Relaxed structures from a DFT study of these cases:
- a single W adatom on bare AlN(10-10)
- a 2-atom W cluster on bare AlN(10-10)
- a 3-atom W cluster on bare AlN(10-10)
- a 4-atom W cluster on bare AlN(10-10)
- a 5-atom W cluster on bare AlN(10-10)
- a 6-atom W cluster on bare AlN(10-10)

They can include metastable forms and reference structures, such as a clean host or a free molecule. Learned potentials proposed many of the starting structures, and made any amorphous part.

A slab (Al48N48W, net moment 2 μB), relaxed in r2SCAN+rVV10 with the first 48 atoms held:
97
Lattice="10.556 0 0 -4.6852 8.7729 0 0 0 27.4" pbc="T T F"
N 8.3 0.931 2
N 0.482 2.393 2
N 3.22 3.856 2
N 5.958 5.318 2
N -1.861 6.78 2
N 0.877 8.242 2
Al 1.306 0.851 2.201
Al 4.044 2.313 2.201
Al 6.782 3.775 2.201
Al -1.037 5.237 2.201
Al 1.701 6.699 2.201
Al 4.439 8.161 2.201
Al 6.656 0.716 2.763
N 3.024 0.928 2.84
Al -1.162 2.178 2.763
N 5.762 2.39 2.84
Al 1.576 3.64 2.763
N -2.057 3.853 2.84
Al 4.313 5.102 2.763
N 0.681 5.315 2.84
Al -3.505 6.564 2.763
N 3.419 6.777 2.84
Al -0.767 8.026 2.763
N -4.399 8.239 2.84
N 6.92 0.221 4.64
N -0.898 1.683 4.64
N 1.84 3.146 4.64
N 4.577 4.608 4.64
N -3.241 6.07 4.64
N -0.503 7.532 4.64
Al -0.01 0.019 4.68
Al 2.728 1.482 4.68
Al 5.466 2.944 4.68
Al -2.352 4.406 4.68
Al 0.386 5.868 4.68
Al 3.124 7.33 4.68
Al 5.277 0.003 5.512
N 1.644 0.218 5.535
Al 8.015 1.465 5.512
N 4.381 1.681 5.535
Al 0.197 2.927 5.512
N 7.119 3.143 5.535
Al 2.935 4.389 5.512
N -0.699 4.605 5.535
Al 5.672 5.852 5.512
N 2.039 6.067 5.535
Al -2.146 7.314 5.512
N 4.776 7.529 5.535
Al 1.355 0.738 7.342
N 8.299 0.958 7.341
Al 4.11 2.21 7.342
N 0.464 2.41 7.307
N 3.216 3.879 7.307
Al -0.988 5.117 7.323
N 5.936 5.334 7.341
Al 1.774 6.592 7.323
N -1.879 6.793 7.321
N 0.877 8.264 7.321
Al 6.853 3.663 7.362
Al 4.493 8.04 7.362
Al -0.798 8.084 8.137
Al 6.645 0.755 8.192
N 3.012 0.951 8.181
Al -1.151 2.217 8.226
N 5.755 2.42 8.231
Al 1.569 3.653 8.173
Al 4.275 5.114 8.226
N 0.671 5.334 8.157
Al 7.024 6.595 8.192
N 6.136 8.261 8.23
N -2.046 3.89 8.256
N 3.383 6.789 8.256
N 1.864 3.1 9.909
Al 0.373 5.892 9.893
N 6.936 0.183 10.045
Al 2.743 1.455 10.045
N -3.218 6.035 10.045
N -0.506 7.537 9.966
N -0.869 1.687 10.065
Al 5.492 2.929 10.112
Al -2.299 4.366 10.126
N 4.558 4.585 10.066
Al 3.127 7.265 10.126
Al 5.859 8.763 10.112
Al 5.204 0.135 10.646
Al -2.215 7.449 10.646
Al 7.971 1.574 10.687
Al 5.606 5.949 10.687
N 1.649 0.214 10.837
N 4.382 1.673 10.837
Al 0.297 2.917 10.918
N 7.151 3.127 10.877
Al 2.885 4.303 10.917
N -0.606 4.651 10.91
N 1.949 6.017 10.909
N 4.772 7.494 10.877
W 0.858 4.984 12.329

A slab (Al48N48W, net moment 2 μB), relaxed in PBEsol with the first 48 atoms held:
97
Lattice="10.556 0 0 -4.6852 8.7729 0 0 0 27.4" pbc="T T F"
N 8.3 0.931 2
N 0.482 2.393 2
N 3.22 3.856 2
N 5.958 5.318 2
N -1.861 6.78 2
N 0.877 8.242 2
Al 1.306 0.851 2.201
Al 4.044 2.313 2.201
Al 6.782 3.775 2.201
Al -1.037 5.237 2.201
Al 1.701 6.699 2.201
Al 4.439 8.161 2.201
Al 6.656 0.716 2.763
N 3.024 0.928 2.84
Al -1.162 2.178 2.763
N 5.762 2.39 2.84
Al 1.576 3.64 2.763
N -2.057 3.853 2.84
Al 4.313 5.102 2.763
N 0.681 5.315 2.84
Al -3.505 6.564 2.763
N 3.419 6.777 2.84
Al -0.767 8.026 2.763
N -4.399 8.239 2.84
N 6.92 0.221 4.64
N -0.898 1.683 4.64
N 1.84 3.146 4.64
N 4.577 4.608 4.64
N -3.241 6.07 4.64
N -0.503 7.532 4.64
Al -0.01 0.019 4.68
Al 2.728 1.482 4.68
Al 5.466 2.944 4.68
Al -2.352 4.406 4.68
Al 0.386 5.868 4.68
Al 3.124 7.33 4.68
Al 5.277 0.003 5.512
N 1.644 0.218 5.535
Al 8.015 1.465 5.512
N 4.381 1.681 5.535
Al 0.197 2.927 5.512
N 7.119 3.143 5.535
Al 2.935 4.389 5.512
N -0.699 4.605 5.535
Al 5.672 5.852 5.512
N 2.039 6.067 5.535
Al -2.146 7.314 5.512
N 4.776 7.529 5.535
Al 1.354 0.737 7.347
N 8.299 0.96 7.347
Al 4.111 2.21 7.347
N 0.463 2.411 7.31
N 3.216 3.881 7.311
Al -0.989 5.116 7.328
N 5.934 5.335 7.347
Al 1.775 6.592 7.328
N -1.88 6.793 7.326
N 0.877 8.265 7.326
Al 6.854 3.662 7.369
Al 4.492 8.038 7.369
Al -0.798 8.085 8.146
Al 6.646 0.754 8.205
N 3.01 0.953 8.191
Al -1.149 2.216 8.241
N 5.754 2.422 8.246
Al 1.57 3.65 8.183
Al 4.274 5.112 8.241
N 0.672 5.333 8.167
Al 7.025 6.594 8.205
N 6.134 8.263 8.246
N -2.047 3.892 8.272
N 3.381 6.79 8.272
N 1.867 3.095 9.918
Al 0.368 5.9 9.899
N -0.51 7.546 9.978
N 6.938 0.181 10.06
Al 2.745 1.449 10.056
N -0.866 1.692 10.084
Al 5.493 2.929 10.128
Al -2.298 4.362 10.142
N 4.553 4.585 10.084
N -3.217 6.033 10.06
Al 3.13 7.261 10.142
Al 5.859 8.762 10.128
Al 5.203 0.139 10.668
Al 7.97 1.576 10.704
Al 5.605 5.951 10.704
Al -2.218 7.451 10.668
N 1.644 0.223 10.875
N 4.377 1.683 10.875
N 7.147 3.133 10.914
N 4.769 7.5 10.914
Al 0.315 2.903 10.955
Al 2.889 4.278 10.954
N -0.613 4.665 10.95
N 1.941 6.029 10.95
W 0.85 4.999 12.302

A slab (Al48N48W, net moment 2 μB), relaxed in rev-vdW-DF2 with the first 48 atoms held:
97
Lattice="10.556 0 0 -4.6852 8.7729 0 0 0 27.4" pbc="T T F"
N 8.3 0.931 2
N 0.482 2.393 2
N 3.22 3.856 2
N 5.958 5.318 2
N -1.861 6.78 2
N 0.877 8.242 2
Al 1.306 0.851 2.201
Al 4.044 2.313 2.201
Al 6.782 3.775 2.201
Al -1.037 5.237 2.201
Al 1.701 6.699 2.201
Al 4.439 8.161 2.201
Al 6.656 0.716 2.763
N 3.024 0.928 2.84
Al -1.162 2.178 2.763
N 5.762 2.39 2.84
Al 1.576 3.64 2.763
N -2.057 3.853 2.84
Al 4.313 5.102 2.763
N 0.681 5.315 2.84
Al -3.505 6.564 2.763
N 3.419 6.777 2.84
Al -0.767 8.026 2.763
N -4.399 8.239 2.84
N 6.92 0.221 4.64
N -0.898 1.683 4.64
N 1.84 3.146 4.64
N 4.577 4.608 4.64
N -3.241 6.07 4.64
N -0.503 7.532 4.64
Al -0.01 0.019 4.68
Al 2.728 1.482 4.68
Al 5.466 2.944 4.68
Al -2.352 4.406 4.68
Al 0.386 5.868 4.68
Al 3.124 7.33 4.68
Al 5.277 0.003 5.512
N 1.644 0.218 5.535
Al 8.015 1.465 5.512
N 4.381 1.681 5.535
Al 0.197 2.927 5.512
N 7.119 3.143 5.535
Al 2.935 4.389 5.512
N -0.699 4.605 5.535
Al 5.672 5.852 5.512
N 2.039 6.067 5.535
Al -2.146 7.314 5.512
N 4.776 7.529 5.535
N 0.463 2.411 7.317
N 3.215 3.882 7.318
Al -0.988 5.115 7.335
Al 1.775 6.591 7.335
N -1.88 6.793 7.331
N 0.876 8.265 7.331
Al 1.355 0.736 7.353
N 8.298 0.96 7.352
Al 4.111 2.209 7.353
Al 6.854 3.662 7.375
N 5.935 5.335 7.352
Al 4.493 8.038 7.375
Al 6.646 0.753 8.217
N 3.01 0.954 8.204
Al 1.571 3.649 8.198
N 0.671 5.333 8.181
Al 7.025 6.593 8.217
Al -0.797 8.083 8.16
Al -1.15 2.214 8.251
N 5.754 2.423 8.258
N -2.047 3.891 8.284
Al 4.277 5.112 8.251
N 3.381 6.79 8.284
N 6.134 8.263 8.258
N 1.864 3.099 9.942
Al 0.372 5.893 9.921
N -0.507 7.54 9.995
N 6.937 0.181 10.077
Al 2.744 1.451 10.075
N -0.867 1.689 10.099
Al 5.493 2.928 10.147
N 4.555 4.585 10.099
N -3.217 6.033 10.077
Al 5.859 8.761 10.147
Al -2.298 4.363 10.161
Al 3.129 7.262 10.161
Al 5.206 0.131 10.703
Al 7.973 1.569 10.742
Al 5.609 5.944 10.742
Al -2.212 7.444 10.703
N 1.648 0.218 10.89
N 4.379 1.677 10.89
N 7.149 3.13 10.932
N 4.77 7.497 10.932
Al 0.307 2.905 10.979
Al 2.892 4.286 10.979
N -0.61 4.661 10.965
N 1.943 6.024 10.965
W 0.854 4.992 12.358

A slab (Al48N48W2), relaxed in r2SCAN+rVV10 with the first 48 atoms held:
98
Lattice="10.556 0 0 -4.6852 8.7729 0 0 0 27.4" pbc="T T F"
N 8.3 0.931 2
N 0.482 2.393 2
N 3.22 3.856 2
N 5.958 5.318 2
N -1.861 6.78 2
N 0.877 8.242 2
Al 1.306 0.851 2.201
Al 4.044 2.313 2.201
Al 6.782 3.775 2.201
Al -1.037 5.237 2.201
Al 1.701 6.699 2.201
Al 4.439 8.161 2.201
Al 6.656 0.716 2.763
N 3.024 0.928 2.84
Al -1.162 2.178 2.763
N 5.762 2.39 2.84
Al 1.576 3.64 2.763
N -2.057 3.853 2.84
Al 4.313 5.102 2.763
N 0.681 5.315 2.84
Al -3.505 6.564 2.763
N 3.419 6.777 2.84
Al -0.767 8.026 2.763
N -4.399 8.239 2.84
N 6.92 0.221 4.64
N -0.898 1.683 4.64
N 1.84 3.146 4.64
N 4.577 4.608 4.64
N -3.241 6.07 4.64
N -0.503 7.532 4.64
Al -0.01 0.019 4.68
Al 2.728 1.482 4.68
Al 5.466 2.944 4.68
Al -2.352 4.406 4.68
Al 0.386 5.868 4.68
Al 3.124 7.33 4.68
Al 5.277 0.003 5.512
N 1.644 0.218 5.535
Al 8.015 1.465 5.512
N 4.381 1.681 5.535
Al 0.197 2.927 5.512
N 7.119 3.143 5.535
Al 2.935 4.389 5.512
N -0.699 4.605 5.535
Al 5.672 5.852 5.512
N 2.039 6.067 5.535
Al -2.146 7.314 5.512
N 4.776 7.529 5.535
Al 1.375 0.735 7.344
N 8.282 0.946 7.321
N 0.48 2.417 7.321
Al 6.839 3.671 7.336
N 3.224 3.884 7.33
Al -0.983 5.131 7.336
N 5.951 5.338 7.308
N -1.874 6.797 7.308
Al 4.496 8.04 7.345
N 0.851 8.255 7.33
Al 4.111 2.2 7.351
Al 1.757 6.58 7.351
Al 6.634 0.731 8.179
N 3.015 0.962 8.222
Al -1.167 2.187 8.162
N 5.773 2.418 8.244
Al 1.575 3.666 8.179
N -2.059 3.856 8.225
Al 4.322 5.155 8.211
N 0.652 5.321 8.244
Al -3.536 6.622 8.185
N 3.395 6.803 8.222
Al -0.816 8.049 8.211
N -4.422 8.282 8.195
N -3.244 6.077 9.928
N 6.925 0.189 10.024
N -0.876 1.643 9.995
N 1.864 3.124 10.024
Al -2.368 4.435 10
N 4.608 4.6 10.024
N -0.513 7.502 10.025
Al 2.748 1.409 10.106
Al 5.432 2.916 10.078
Al 0.428 5.881 10.078
Al 3.172 7.274 10.106
Al -4.645 8.699 10.083
Al 5.199 0.093 10.664
Al 8.013 1.478 10.68
Al 0.187 2.936 10.68
Al 2.904 4.505 10.664
N 1.652 0.196 10.866
N 4.402 1.657 10.88
N 7.171 3.086 10.937
N -0.681 4.53 10.938
N 2.047 6.036 10.88
N 4.79 7.51 10.866
Al 5.697 5.931 10.964
Al -2.224 7.337 10.964
W 7.031 4.21 12.593
W -1.538 5.271 12.593

A slab (Al48N48W2), relaxed in PBEsol with the first 48 atoms held:
98
Lattice="10.556 0 0 -4.6852 8.7729 0 0 0 27.4" pbc="T T F"
N 8.3 0.931 2
N 0.482 2.393 2
N 3.22 3.856 2
N 5.958 5.318 2
N -1.861 6.78 2
N 0.877 8.242 2
Al 1.306 0.851 2.201
Al 4.044 2.313 2.201
Al 6.782 3.775 2.201
Al -1.037 5.237 2.201
Al 1.701 6.699 2.201
Al 4.439 8.161 2.201
Al 6.656 0.716 2.763
N 3.024 0.928 2.84
Al -1.162 2.178 2.763
N 5.762 2.39 2.84
Al 1.576 3.64 2.763
N -2.057 3.853 2.84
Al 4.313 5.102 2.763
N 0.681 5.315 2.84
Al -3.505 6.564 2.763
N 3.419 6.777 2.84
Al -0.767 8.026 2.763
N -4.399 8.239 2.84
N 6.92 0.221 4.64
N -0.898 1.683 4.64
N 1.84 3.146 4.64
N 4.577 4.608 4.64
N -3.241 6.07 4.64
N -0.503 7.532 4.64
Al -0.01 0.019 4.68
Al 2.728 1.482 4.68
Al 5.466 2.944 4.68
Al -2.352 4.406 4.68
Al 0.386 5.868 4.68
Al 3.124 7.33 4.68
Al 5.277 0.003 5.512
N 1.644 0.218 5.535
Al 8.015 1.465 5.512
N 4.381 1.681 5.535
Al 0.197 2.927 5.512
N 7.119 3.143 5.535
Al 2.935 4.389 5.512
N -0.699 4.605 5.535
Al 5.672 5.852 5.512
N 2.039 6.067 5.535
Al -2.146 7.314 5.512
N 4.776 7.529 5.535
Al 1.376 0.737 7.348
N 8.28 0.947 7.324
N 0.48 2.419 7.323
Al 6.841 3.67 7.343
N 3.224 3.885 7.336
Al -0.983 5.129 7.343
N 5.95 5.338 7.31
N -1.873 6.797 7.31
Al 4.494 8.04 7.348
N 0.85 8.255 7.336
Al 4.115 2.2 7.359
Al 1.756 6.577 7.359
Al 6.636 0.73 8.192
N 3.016 0.962 8.235
Al -1.166 2.186 8.173
Al 1.575 3.665 8.192
N -2.059 3.858 8.242
Al 4.324 5.152 8.223
Al -3.537 6.624 8.185
N 3.395 6.802 8.235
Al -0.815 8.045 8.223
N -4.423 8.284 8.201
N 5.774 2.421 8.264
N 0.649 5.321 8.264
N -3.25 6.088 9.931
N 6.924 0.185 10.037
N -0.871 1.632 9.997
N 1.867 3.123 10.037
Al -2.371 4.441 10.02
N 4.616 4.603 10.043
N -0.52 7.498 10.043
Al 2.752 1.407 10.12
Al 5.437 2.913 10.103
Al 0.427 5.875 10.103
Al 3.172 7.269 10.12
Al -4.641 8.692 10.09
Al 5.197 0.092 10.678
Al 8.029 1.458 10.713
Al 0.195 2.911 10.713
Al 2.905 4.506 10.678
N 1.647 0.206 10.899
N 4.401 1.66 10.916
N 2.045 6.04 10.916
N 4.785 7.52 10.899
N 7.186 3.079 10.98
N -0.683 4.514 10.979
Al 5.703 5.935 10.985
Al -2.232 7.335 10.985
W 7.047 4.218 12.591
W -1.552 5.263 12.591

A slab (Al48N48W2), relaxed in rev-vdW-DF2 with the first 48 atoms held:
98
Lattice="10.556 0 0 -4.6852 8.7729 0 0 0 27.4" pbc="T T F"
N 8.3 0.931 2
N 0.482 2.393 2
N 3.22 3.856 2
N 5.958 5.318 2
N -1.861 6.78 2
N 0.877 8.242 2
Al 1.306 0.851 2.201
Al 4.044 2.313 2.201
Al 6.782 3.775 2.201
Al -1.037 5.237 2.201
Al 1.701 6.699 2.201
Al 4.439 8.161 2.201
Al 6.656 0.716 2.763
N 3.024 0.928 2.84
Al -1.162 2.178 2.763
N 5.762 2.39 2.84
Al 1.576 3.64 2.763
N -2.057 3.853 2.84
Al 4.313 5.102 2.763
N 0.681 5.315 2.84
Al -3.505 6.564 2.763
N 3.419 6.777 2.84
Al -0.767 8.026 2.763
N -4.399 8.239 2.84
N 6.92 0.221 4.64
N -0.898 1.683 4.64
N 1.84 3.146 4.64
N 4.577 4.608 4.64
N -3.241 6.07 4.64
N -0.503 7.532 4.64
Al -0.01 0.019 4.68
Al 2.728 1.482 4.68
Al 5.466 2.944 4.68
Al -2.352 4.406 4.68
Al 0.386 5.868 4.68
Al 3.124 7.33 4.68
Al 5.277 0.003 5.512
N 1.644 0.218 5.535
Al 8.015 1.465 5.512
N 4.381 1.681 5.535
Al 0.197 2.927 5.512
N 7.119 3.143 5.535
Al 2.935 4.389 5.512
N -0.699 4.605 5.535
Al 5.672 5.852 5.512
N 2.039 6.067 5.535
Al -2.146 7.314 5.512
N 4.776 7.529 5.535
N 8.28 0.948 7.329
N 0.48 2.419 7.329
Al 6.84 3.67 7.348
N 3.222 3.886 7.342
Al -0.982 5.13 7.348
N 5.95 5.339 7.319
N -1.874 6.798 7.319
N 0.851 8.257 7.342
Al 1.376 0.736 7.355
Al 4.112 2.2 7.365
Al 1.757 6.579 7.365
Al 4.495 8.04 7.355
Al 6.636 0.732 8.204
N 3.015 0.963 8.248
Al -1.167 2.187 8.185
Al 1.573 3.665 8.204
N -2.061 3.86 8.249
Al 4.322 5.151 8.236
Al -3.535 6.621 8.204
N 3.395 6.803 8.248
Al -0.813 8.046 8.236
N -4.423 8.283 8.215
N 5.772 2.422 8.273
N 0.649 5.324 8.273
N -0.873 1.637 10.015
Al -2.368 4.435 10.034
N -3.247 6.082 9.957
N 6.924 0.189 10.053
Al 2.749 1.41 10.139
Al 5.441 2.913 10.118
N 1.865 3.124 10.053
N 4.616 4.602 10.06
Al 0.425 5.872 10.118
Al 3.171 7.272 10.139
N -0.519 7.497 10.06
Al -4.644 8.697 10.109
Al 5.2 0.087 10.713
Al 2.907 4.5 10.713
Al 8.031 1.454 10.752
Al 0.197 2.908 10.752
N 1.647 0.205 10.918
N 4.402 1.659 10.932
N 2.045 6.038 10.932
N 4.786 7.519 10.918
N 7.186 3.084 11.002
N -0.687 4.517 11.002
Al 5.7 5.933 11.012
Al -2.229 7.336 11.012
W 7.042 4.215 12.641
W -1.547 5.265 12.641

A slab (Al48N48W3), relaxed in r2SCAN+rVV10 with the first 48 atoms held:
99
Lattice="10.556 0 0 -4.6852 8.7729 0 0 0 27.4" pbc="T T F"
N 8.3 0.931 2
N 0.482 2.393 2
N 3.22 3.856 2
N 5.958 5.318 2
N -1.861 6.78 2
N 0.877 8.242 2
Al 1.306 0.851 2.201
Al 4.044 2.313 2.201
Al 6.782 3.775 2.201
Al -1.037 5.237 2.201
Al 1.701 6.699 2.201
Al 4.439 8.161 2.201
Al 6.656 0.716 2.763
N 3.024 0.928 2.84
Al -1.162 2.178 2.763
N 5.762 2.39 2.84
Al 1.576 3.64 2.763
N -2.057 3.853 2.84
Al 4.313 5.102 2.763
N 0.681 5.315 2.84
Al -3.505 6.564 2.763
N 3.419 6.777 2.84
Al -0.767 8.026 2.763
N -4.399 8.239 2.84
N 6.92 0.221 4.64
N -0.898 1.683 4.64
N 1.84 3.146 4.64
N 4.577 4.608 4.64
N -3.241 6.07 4.64
N -0.503 7.532 4.64
Al -0.01 0.019 4.68
Al 2.728 1.482 4.68
Al 5.466 2.944 4.68
Al -2.352 4.406 4.68
Al 0.386 5.868 4.68
Al 3.124 7.33 4.68
Al 5.277 0.003 5.512
N 1.644 0.218 5.535
Al 8.015 1.465 5.512
N 4.381 1.681 5.535
Al 0.197 2.927 5.512
N 7.119 3.143 5.535
Al 2.935 4.389 5.512
N -0.699 4.605 5.535
Al 5.672 5.852 5.512
N 2.039 6.067 5.535
Al -2.146 7.314 5.512
N 4.776 7.529 5.535
N 8.298 0.956 7.305
Al 4.091 2.192 7.329
N 0.467 2.414 7.337
Al 6.856 3.669 7.329
N 3.204 3.868 7.322
N 5.956 5.338 7.322
Al 1.75 6.585 7.336
N -1.869 6.804 7.338
Al 4.506 8.058 7.337
N 0.857 8.258 7.305
Al 1.372 0.736 7.367
Al -0.978 5.119 7.366
Al 6.641 0.742 8.159
Al 9.363 2.203 8.211
N 5.747 2.417 8.169
Al 1.556 3.671 8.198
Al 4.294 5.138 8.151
N 0.671 5.341 8.243
Al -3.52 6.598 8.198
N 3.414 6.786 8.173
Al -0.77 8.065 8.212
N 6.139 8.262 8.243
N 3.024 0.966 8.256
N 8.468 3.874 8.256
N 6.942 0.179 9.888
Al 5.473 2.929 9.941
N -0.891 1.677 10.033
N 4.583 4.598 9.992
Al 3.136 7.307 9.988
N -0.501 7.522 10.035
Al 0.004 0.007 10.124
Al 2.774 1.449 10.14
N 1.869 3.131 10.057
Al 8.206 4.35 10.14
Al 0.389 5.849 10.125
N 7.311 6.039 10.057
Al 0.138 3.037 10.693
Al 2.879 4.528 10.685
Al 5.589 5.976 10.686
Al -2.204 7.425 10.693
N 1.661 0.205 10.88
Al 8.006 1.433 10.866
N 4.46 1.709 10.926
N 7.052 3.093 10.923
N -0.697 4.582 10.879
N 2.065 6.093 10.883
N 4.74 7.522 10.884
Al 0.624 8.766 10.868
W 5.988 1.972 12.488
W 2.464 8.571 12.69
W 6.462 1.097 14.528

A slab (Al48N48W3, net moment 2 μB), relaxed in r2SCAN+rVV10 with the first 48 atoms held:
99
Lattice="10.556 0 0 -4.6852 8.7729 0 0 0 27.4" pbc="T T F"
N 8.3 0.931 2
N 0.482 2.393 2
N 3.22 3.856 2
N 5.958 5.318 2
N -1.861 6.78 2
N 0.877 8.242 2
Al 1.306 0.851 2.201
Al 4.044 2.313 2.201
Al 6.782 3.775 2.201
Al -1.037 5.237 2.201
Al 1.701 6.699 2.201
Al 4.439 8.161 2.201
Al 6.656 0.716 2.763
N 3.024 0.928 2.84
Al -1.162 2.178 2.763
N 5.762 2.39 2.84
Al 1.576 3.64 2.763
N -2.057 3.853 2.84
Al 4.313 5.102 2.763
N 0.681 5.315 2.84
Al -3.505 6.564 2.763
N 3.419 6.777 2.84
Al -0.767 8.026 2.763
N -4.399 8.239 2.84
N 6.92 0.221 4.64
N -0.898 1.683 4.64
N 1.84 3.146 4.64
N 4.577 4.608 4.64
N -3.241 6.07 4.64
N -0.503 7.532 4.64
Al -0.01 0.019 4.68
Al 2.728 1.482 4.68
Al 5.466 2.944 4.68
Al -2.352 4.406 4.68
Al 0.386 5.868 4.68
Al 3.124 7.33 4.68
Al 5.277 0.003 5.512
N 1.644 0.218 5.535
Al 8.015 1.465 5.512
N 4.381 1.681 5.535
Al 0.197 2.927 5.512
N 7.119 3.143 5.535
Al 2.935 4.389 5.512
N -0.699 4.605 5.535
Al 5.672 5.852 5.512
N 2.039 6.067 5.535
Al -2.146 7.314 5.512
N 4.776 7.529 5.535
Al 1.366 0.736 7.348
N 8.293 0.953 7.31
Al 4.098 2.198 7.329
N 0.464 2.412 7.34
Al 6.847 3.666 7.329
N 3.204 3.871 7.323
Al -0.975 5.123 7.347
N 5.954 5.34 7.323
Al 1.757 6.588 7.343
N -1.866 6.805 7.341
Al 4.5 8.053 7.344
N 0.863 8.26 7.31
Al 6.643 0.74 8.176
N 3.021 0.955 8.225
Al 9.36 2.187 8.219
N 5.749 2.415 8.185
Al 1.552 3.68 8.193
N 8.479 3.87 8.225
Al 4.29 5.146 8.166
N 0.662 5.341 8.229
Al -3.525 6.606 8.193
N 3.408 6.797 8.196
Al -0.756 8.059 8.22
N -4.411 8.269 8.229
N 6.933 0.196 9.926
Al 5.478 2.92 9.972
N 1.855 3.12 10.046
N 4.592 4.581 9.986
N 7.327 6.043 10.046
Al 2.717 1.43 10.052
N 9.643 1.651 10.058
Al -2.303 4.387 10.052
Al 0.402 5.838 10.11
Al 3.137 7.304 10.054
N -0.467 7.526 10.058
Al -4.679 8.762 10.11
Al 0.125 3.021 10.686
Al 2.892 4.506 10.71
Al 5.599 5.951 10.711
Al -2.183 7.425 10.686
N 4.4 1.657 10.823
N 7.128 3.114 10.822
N 2.057 6.055 10.848
N 4.776 7.507 10.848
N 1.664 0.199 10.879
Al 7.976 1.38 10.921
N -0.694 4.577 10.879
Al 0.684 8.761 10.922
W 4.731 1.827 12.808
W 6.801 2.934 12.807
W 6.689 0.654 13.289

A slab (Al48N48W3), relaxed in r2SCAN+rVV10 with the first 48 atoms held:
99
Lattice="10.556 0 0 -4.6852 8.7729 0 0 0 27.4" pbc="T T F"
N 8.3 0.931 2
N 0.482 2.393 2
N 3.22 3.856 2
N 5.958 5.318 2
N -1.861 6.78 2
N 0.877 8.242 2
Al 1.306 0.851 2.201
Al 4.044 2.313 2.201
Al 6.782 3.775 2.201
Al -1.037 5.237 2.201
Al 1.701 6.699 2.201
Al 4.439 8.161 2.201
Al 6.656 0.716 2.763
N 3.024 0.928 2.84
Al -1.162 2.178 2.763
N 5.762 2.39 2.84
Al 1.576 3.64 2.763
N -2.057 3.853 2.84
Al 4.313 5.102 2.763
N 0.681 5.315 2.84
Al -3.505 6.564 2.763
N 3.419 6.777 2.84
Al -0.767 8.026 2.763
N -4.399 8.239 2.84
N 6.92 0.221 4.64
N -0.898 1.683 4.64
N 1.84 3.146 4.64
N 4.577 4.608 4.64
N -3.241 6.07 4.64
N -0.503 7.532 4.64
Al -0.01 0.019 4.68
Al 2.728 1.482 4.68
Al 5.466 2.944 4.68
Al -2.352 4.406 4.68
Al 0.386 5.868 4.68
Al 3.124 7.33 4.68
Al 5.277 0.003 5.512
N 1.644 0.218 5.535
Al 8.015 1.465 5.512
N 4.381 1.681 5.535
Al 0.197 2.927 5.512
N 7.119 3.143 5.535
Al 2.935 4.389 5.512
N -0.699 4.605 5.535
Al 5.672 5.852 5.512
N 2.039 6.067 5.535
Al -2.146 7.314 5.512
N 4.776 7.529 5.535
Al 1.355 0.736 7.337
N 8.291 0.955 7.337
Al 4.111 2.209 7.337
N 0.463 2.409 7.304
N 3.218 3.88 7.305
Al -0.989 5.117 7.329
N 5.943 5.338 7.337
Al 1.775 6.593 7.329
N -1.877 6.792 7.322
N 0.876 8.262 7.322
Al 6.847 3.66 7.366
Al 4.498 8.043 7.367
Al -0.786 8.061 8.15
Al 6.641 0.749 8.197
N 3.02 0.936 8.173
Al -1.165 2.217 8.211
N 5.745 2.413 8.243
Al 1.561 3.667 8.158
Al 4.282 5.127 8.211
N 0.667 5.341 8.169
Al 7.031 6.595 8.197
N -4.409 8.265 8.243
N -2.056 3.89 8.255
N 3.387 6.797 8.256
N 1.861 3.104 9.886
Al 0.393 5.853 9.943
Al 2.741 1.458 9.986
N 9.659 1.673 10.032
N 4.585 4.601 10.033
N -0.497 7.522 9.992
Al 10.549 0.001 10.125
N 6.916 0.19 10.055
Al 5.48 2.931 10.124
Al -2.307 4.374 10.139
N -3.213 6.056 10.055
Al 3.125 7.274 10.139
Al 5.193 0.128 10.681
Al 7.956 1.577 10.691
Al 5.612 5.963 10.691
Al -2.203 7.453 10.681
N 1.67 0.245 10.883
N 4.344 1.674 10.883
Al 0.228 2.918 10.864
N 7.137 3.129 10.878
Al 2.926 4.358 10.864
N -0.621 4.631 10.924
N 1.973 6.015 10.924
N 4.778 7.507 10.879
W 0.907 4.891 12.491
W 2.066 2.717 12.684
W 1.386 4.016 14.528
